Relaxed crystal structures

Cu2SnSeS2 (Cmc21), relaxed in HSE06+D3:
{"group": "Cmc2_1", "cell": {"a": 11.484, "b": 6.661, "c": 6.399}, "sites": [["Cu", "8b", 0.1786, 0.1563, 0], ["Sn", "4a", 0, 0.3109, 0.4641], ["Se", "4a", 0, 0.3147, 0.8676], ["S", "8b", 0.1756, 0.1572, 0.3554]]}

Ag2PbSeS2 (Cmc21), relaxed in HSE06+D3:
{"group": "Cmc2_1", "cell": {"a": 12.408, "b": 7.164, "c": 6.861}, "sites": [["Ag", "8b", 0.1756, 0.1546, 0], ["Pb", "4a", 0, 0.3204, 0.4669], ["Se", "4a", 0, 0.3229, 0.858], ["S", "8b", 0.1676, 0.1694, 0.3641]]}

Ag2SnTe2S (Cmc21), relaxed in HSE06+D3:
{"group": "Cmc2_1", "cell": {"a": 13.189, "b": 7.443, "c": 6.997}, "sites": [["Ag", "8b", 0.1437, 0.1732, 0], ["Sn", "4a", 0, 0.3417, 0.5008], ["S", "4a", 0, 0.353, 0.8604], ["Te", "8b", 0.1698, 0.1771, 0.3869]]}
